Relaxed structures from a DFT study of a free-standing (110) film of 3 cation layers cut from tetragonal (P42/nmc) ZrO2; indexed on a 3.6 × 3.6 × 5.2 Å cell, bare

They can include metastable forms, forms that only their symmetry keeps from distorting, and reference structures, such as a clean host or a free molecule. Many lattices were held, and may come from another functional. Learned potentials proposed many of the starting structures, and made any amorphous part.

A film (12 O and 6 Zr atoms), relaxed in r2SCAN+rVV10:
18
Lattice="5.0837 0 0 0 5.2038 0 0 0 21.2" pbc="T T F"
O 3.691 0.848 6.998
O 1.149 3.448 6.997
Zr 4.921 2.117 7.892
Zr 2.379 4.718 7.889
O 1.25 0.959 8.759
O 3.792 3.564 8.761
O 3.953 1.169 9.707
O 1.409 3.767 9.704
Zr 2.842 2.597 10.6
Zr 0.301 5.197 10.598
O 1.407 1.425 11.491
O 3.947 4.031 11.493
O 3.782 1.641 12.443
O 1.241 4.24 12.441
Zr 2.366 0.487 13.311
Zr 4.908 3.09 13.313
O 1.136 1.756 14.202
O 3.678 4.359 14.203
